Relaxed structures from a DFT study of gaseous Ta(NtBu)(NH2); name: amido(tert-butylimido)tantalum

They can include metastable forms and fragments. An ion may have rearranged or come apart. Learned potentials proposed many of the starting structures.

The neutral form of Ta(NtBu)(NH2) (4 C, 11 H, 2 N and 1 Ta atoms, singlet), relaxed in ωB97X-D3(BJ):
18
pbc="F F F"
Ta -2.345 1.33 -0.261
C 0.892 -0.61 -0.845
C 0.336 -0.177 0.519
C 0.059 -1.405 1.397
C 1.319 0.771 1.219
N -0.909 0.527 0.302
H 0.174 -1.271 -1.356
H 1.071 0.271 -1.481
H 1.843 -1.154 -0.727
H -0.663 -2.073 0.903
H -0.365 -1.095 2.364
H 0.989 -1.966 1.585
H 1.501 1.661 0.598
H 2.282 0.266 1.402
H 0.908 1.103 2.185
N -2.34 1.271 -2.216
H -1.657 0.862 -2.837
H -3.095 1.689 -2.753

The cation of Ta(NtBu)(NH2) (4 C, 11 H, 2 N and 1 Ta atoms, charge +1, doublet), relaxed in ωB97X-D3(BJ):
18
pbc="F F F"
Ta -2.364 1.369 -0.19
C 0.849 -0.559 -0.888
C 0.322 -0.161 0.495
C 0.017 -1.396 1.35
C 1.293 0.786 1.209
N -0.934 0.56 0.292
H 0.133 -1.216 -1.407
H 1.039 0.333 -1.507
H 1.797 -1.107 -0.783
H -0.704 -2.056 0.845
H -0.393 -1.104 2.329
H 0.943 -1.964 1.522
H 1.484 1.684 0.602
H 2.252 0.274 1.377
H 0.893 1.095 2.186
N -2.225 1.184 -2.091
H -1.483 0.722 -2.602
H -2.919 1.554 -2.739

The anion of Ta(NtBu)(NH2) (4 C, 11 H, 2 N and 1 Ta atoms, charge -1, doublet), relaxed in ωB97X-D3(BJ):
18
pbc="F F F"
Ta -2.183 1.165 -0.624
C 1.146 -0.656 -0.73
C 0.43 -0.243 0.571
C 0.15 -1.501 1.415
C 1.341 0.71 1.368
N -0.805 0.417 0.274
H 0.497 -1.329 -1.312
H 1.342 0.237 -1.345
H 2.106 -1.169 -0.531
H -0.506 -2.185 0.854
H -0.376 -1.215 2.34
H 1.082 -2.034 1.682
H 1.542 1.615 0.774
H 2.303 0.233 1.634
H 0.829 1.023 2.292
N -2.806 1.545 -2.54
H -2.404 1.347 -3.444
H -3.688 2.039 -2.68
